Relaxed structures from a DFT study of one Sn atom on free-standing monolayer 1H-WSe2 with two Se vacancies, one in each face and as close as they can be

They can include metastable forms and reference structures, such as a clean host or a free molecule. Learned potentials proposed many of the starting structures, and made any amorphous part.

A slab (Se52SnW27), relaxed in r2SCAN+rVV10:
80
Lattice="14.8463 8.5715 0 -14.8463 8.5715 0 0 0 17" pbc="T T F"
Se 4.95 2.858 6.432
Se 3.289 5.704 6.444
Se 6.594 5.723 6.44
Se 9.898 5.715 6.445
Se -8.263 8.569 6.444
Se -4.94 8.551 6.448
Se 4.935 8.59 6.448
Se 8.257 8.576 6.443
Se -6.594 11.422 6.44
Se -3.291 11.435 6.443
Se -1.557 2.694 6.493
Se -4.921 2.841 6.455
Se 1.625 2.78 6.471
Se -9.932 5.74 6.457
Se -6.596 5.706 6.451
Se -3.271 5.656 6.46
Se 0.005 5.672 6.457
Se -11.627 8.59 6.471
Se -1.644 8.558 6.452
Se 1.644 8.578 6.451
Se 11.633 8.564 6.469
Se 6.589 11.441 6.452
Se 0 11.462 6.455
Se 3.262 11.483 6.46
Se -1.614 14.365 6.469
Se 1.554 14.449 6.493
W 1.529 0.883 8.147
W -3.253 3.739 8.119
W 0.043 3.763 8.135
W 3.304 3.788 8.103
W 6.6 3.811 8.101
W -4.932 6.64 8.113
W -1.635 6.642 8.118
W -11.566 6.727 8.135
W -8.257 6.668 8.112
W 1.645 6.659 8.112
W 4.939 6.672 8.105
W 8.247 6.668 8.108
W 11.543 6.665 8.131
W 13.362 9.264 8.149
W -9.914 9.54 8.103
W -6.599 9.514 8.105
W -3.295 9.522 8.109
W -0.003 9.536 8.114
W 6.598 9.529 8.109
W 9.92 9.509 8.11
W 3.284 9.553 8.113
W -4.949 12.38 8.108
W -1.652 12.409 8.11
W 4.934 12.406 8.118
W 8.256 12.373 8.114
W 1.611 12.457 8.118
W -0.143 15.512 8.149
Se -1.571 2.711 9.774
Se 1.665 2.798 9.794
Se 4.955 2.861 9.769
Se -9.911 5.735 9.786
Se -6.595 5.708 9.774
Se -3.276 5.665 9.775
Se 0.01 5.693 9.786
Se 3.297 5.702 9.77
Se 6.591 5.718 9.768
Se 9.879 5.705 9.784
Se 11.586 8.547 9.799
Se -11.592 8.615 9.794
Se -8.26 8.576 9.77
Se -4.944 8.556 9.769
Se -1.648 8.565 9.775
Se 1.646 8.578 9.774
Se 4.938 8.585 9.769
Se 8.253 8.573 9.774
Se -6.599 11.421 9.768
Se -3.296 11.433 9.774
Se 6.593 11.434 9.775
Se 9.918 11.41 9.773
Se -0.006 11.456 9.773
Se 3.267 11.474 9.775
Se -1.652 14.333 9.799
Se 1.562 14.428 9.774
Sn 0.024 0.014 10.568

A slab (Se52SnW27), relaxed in r2SCAN+rVV10:
80
Lattice="14.8463 8.5715 0 -14.8463 8.5715 0 0 0 17" pbc="T T F"
Se -6.608 5.71 5.742
Se -3.301 5.685 5.741
Se -0.007 5.676 5.734
Se 3.283 5.663 5.742
Se 6.601 5.705 5.745
Se -11.694 8.55 5.734
Se -8.302 8.57 5.745
Se -4.961 8.57 5.741
Se -1.657 8.559 5.736
Se 1.65 8.552 5.738
Se 4.955 8.555 5.742
Se 8.294 8.569 5.744
Se -9.931 11.407 5.749
Se -6.604 11.425 5.739
Se -0.001 11.432 5.728
Se 3.283 11.434 5.731
Se 6.598 11.417 5.739
Se 9.91 11.42 5.747
Se -3.28 11.453 5.731
Se -4.913 14.298 5.736
Se 4.929 14.28 5.731
Se -1.554 14.388 5.744
Se 1.597 14.351 5.72
Se 1.576 2.699 5.8
Se -1.624 2.753 5.768
Se 11.691 8.589 5.758
W -1.41 0.843 7.413
W -3.301 3.79 7.417
W -0.037 3.782 7.41
W 3.279 3.77 7.417
W -1.652 6.645 7.401
W 1.641 6.636 7.402
W 4.938 6.645 7.406
W -8.274 6.659 7.402
W -4.951 6.66 7.405
W 8.272 6.661 7.401
W -13.447 9.243 7.409
W -9.977 9.507 7.408
W -6.624 9.517 7.401
W -3.302 9.536 7.396
W -0.003 9.519 7.394
W 3.298 9.521 7.398
W 6.617 9.509 7.402
W 9.957 9.524 7.409
W -8.259 12.366 7.405
W -4.937 12.388 7.396
W -1.62 12.416 7.391
W 1.63 12.402 7.392
W 4.937 12.376 7.398
W 8.246 12.372 7.406
W 3.265 15.225 7.398
W -3.243 15.259 7.397
W 0.096 15.477 7.387
Se 1.583 2.679 9.029
Se -1.547 14.387 9.035
Se -1.629 2.737 9.064
Se -6.612 5.713 9.065
Se -3.302 5.705 9.074
Se -0.007 5.696 9.072
Se 3.285 5.683 9.075
Se 6.607 5.707 9.062
Se -11.686 8.536 9.077
Se -8.296 8.567 9.062
Se -4.958 8.578 9.059
Se -1.655 8.568 9.057
Se 1.647 8.561 9.057
Se 4.952 8.562 9.06
Se 8.289 8.565 9.064
Se 11.682 8.572 9.057
Se -9.912 11.404 9.071
Se -6.595 11.426 9.061
Se -0.003 11.434 9.055
Se 3.278 11.436 9.059
Se 6.59 11.417 9.063
Se 9.892 11.416 9.074
Se -3.276 11.456 9.057
Se -4.909 14.294 9.058
Se 4.926 14.276 9.066
Se 1.589 14.351 9.065
Sn 0.052 2.803 11.28

A slab (Se52SnW27), relaxed in r2SCAN+rVV10:
80
Lattice="14.8463 8.5715 0 -14.8463 8.5715 0 0 0 17" pbc="T T F"
Se 3.277 5.945 6.735
Se -8.059 8.438 6.735
Se 1.644 3.063 6.807
Se -6.548 5.631 6.828
Se -3.28 5.643 6.837
Se 6.537 5.694 6.836
Se 9.819 5.67 6.84
Se -0.021 5.753 6.834
Se -11.371 8.464 6.807
Se -4.898 8.518 6.834
Se 8.202 8.54 6.827
Se 11.485 8.484 6.769
Se -1.662 8.569 6.826
Se 4.927 8.643 6.834
Se 1.602 8.658 6.828
Se -6.647 11.387 6.836
Se -3.349 11.405 6.827
Se 6.589 11.42 6.825
Se 9.897 11.359 6.837
Se -0.061 11.464 6.837
Se 3.246 11.482 6.837
Se 4.972 14.249 6.833
Se -1.757 14.277 6.769
Se -1.647 2.715 6.858
Se 4.839 2.794 6.908
Se 1.527 14.362 6.859
Sn 0.739 0.428 8.499
W 2.971 1.715 8.499
W -3.299 3.725 8.501
W 6.557 3.786 8.5
W -0.079 3.853 8.5
W 3.235 4.237 8.5
W -8.169 6.605 8.5
W -4.917 6.604 8.5
W 8.178 6.643 8.5
W 11.48 6.629 8.5
W -1.661 6.668 8.501
W 4.915 6.74 8.5
W 1.635 6.766 8.5
W -9.558 9.255 8.5
W 13.025 9.291 8.5
W 9.862 9.446 8.5
W -6.552 9.459 8.5
W -3.294 9.507 8.5
W 6.585 9.538 8.5
W -0.05 9.563 8.5
W 3.26 9.583 8.5
W -5.004 12.333 8.5
W 8.256 12.319 8.5
W -1.735 12.391 8.5
W 1.576 12.425 8.501
W 4.943 12.371 8.5
W 3.299 15.148 8.5
W -0.289 15.208 8.5
Se -1.647 2.714 10.143
Se 4.839 2.795 10.092
Se 1.527 14.362 10.142
Se 1.645 3.062 10.193
Se -6.548 5.631 10.172
Se -3.28 5.643 10.164
Se 6.537 5.694 10.163
Se 9.819 5.67 10.16
Se -0.021 5.753 10.167
Se -11.371 8.464 10.193
Se -4.898 8.518 10.166
Se 8.202 8.54 10.173
Se 11.484 8.484 10.231
Se -1.662 8.569 10.175
Se 4.927 8.642 10.166
Se 1.602 8.657 10.172
Se -6.647 11.387 10.163
Se -3.35 11.405 10.173
Se 6.589 11.42 10.175
Se 9.897 11.359 10.163
Se -0.061 11.464 10.164
Se 3.246 11.482 10.164
Se 4.972 14.249 10.167
Se -1.757 14.277 10.232
Se 3.277 5.945 10.265
Se -8.059 8.438 10.265

A slab (Se52SnW27), relaxed in r2SCAN+rVV10:
80
Lattice="14.8463 8.5715 0 -14.8463 8.5715 0 0 0 17" pbc="T T F"
Se -3.272 5.941 6.735
Se 8.065 8.433 6.734
Se -1.639 3.059 6.808
Se 3.286 5.639 6.836
Se 6.554 5.626 6.828
Se -9.814 5.665 6.839
Se -6.532 5.689 6.836
Se 0.027 5.75 6.833
Se -11.481 8.479 6.769
Se -8.197 8.536 6.827
Se 4.905 8.514 6.834
Se 11.377 8.46 6.808
Se -4.922 8.638 6.834
Se 1.668 8.564 6.825
Se -1.597 8.653 6.828
Se -9.891 11.355 6.836
Se -6.584 11.416 6.825
Se 3.355 11.401 6.827
Se 6.652 11.382 6.836
Se -3.241 11.477 6.836
Se 0.067 11.459 6.836
Se -4.966 14.244 6.834
Se 1.762 14.272 6.768
Se 1.651 2.71 6.858
Se -4.834 2.79 6.908
Se -1.522 14.356 6.858
W -2.966 1.711 8.501
W 3.304 3.721 8.499
W -6.552 3.782 8.5
W 0.086 3.852 8.5
W -3.23 4.234 8.5
W -11.475 6.624 8.5
W -8.173 6.639 8.5
W 4.923 6.6 8.5
W 8.175 6.6 8.5
W -4.91 6.736 8.5
W 1.667 6.663 8.5
W -1.629 6.762 8.5
Sn 14.11 8.993 8.5
W -13.021 9.286 8.5
W 9.564 9.251 8.5
W -9.857 9.442 8.5
W -6.58 9.533 8.5
W 3.3 9.502 8.5
W 6.558 9.454 8.5
W -3.255 9.578 8.5
W 0.055 9.559 8.5
W -8.251 12.315 8.5
W 5.01 12.329 8.5
W -4.937 12.366 8.5
W -1.571 12.42 8.5
W 1.74 12.386 8.5
W -3.292 15.143 8.5
W 0.293 15.202 8.5
Se 1.651 2.71 10.142
Se -4.834 2.79 10.093
Se -1.522 14.355 10.142
Se -1.639 3.06 10.192
Se 3.286 5.638 10.163
Se 6.554 5.626 10.172
Se -9.814 5.665 10.16
Se -6.532 5.69 10.163
Se 0.027 5.75 10.167
Se -11.481 8.479 10.23
Se -8.197 8.536 10.173
Se 4.904 8.514 10.166
Se 11.376 8.46 10.193
Se -4.922 8.638 10.166
Se 1.668 8.564 10.174
Se -1.596 8.653 10.172
Se -9.892 11.354 10.163
Se -6.584 11.416 10.174
Se 3.355 11.401 10.172
Se 6.652 11.382 10.163
Se -3.241 11.477 10.163
Se 0.067 11.459 10.163
Se -4.966 14.244 10.167
Se 1.762 14.272 10.231
Se -3.272 5.941 10.265
Se 8.064 8.433 10.266
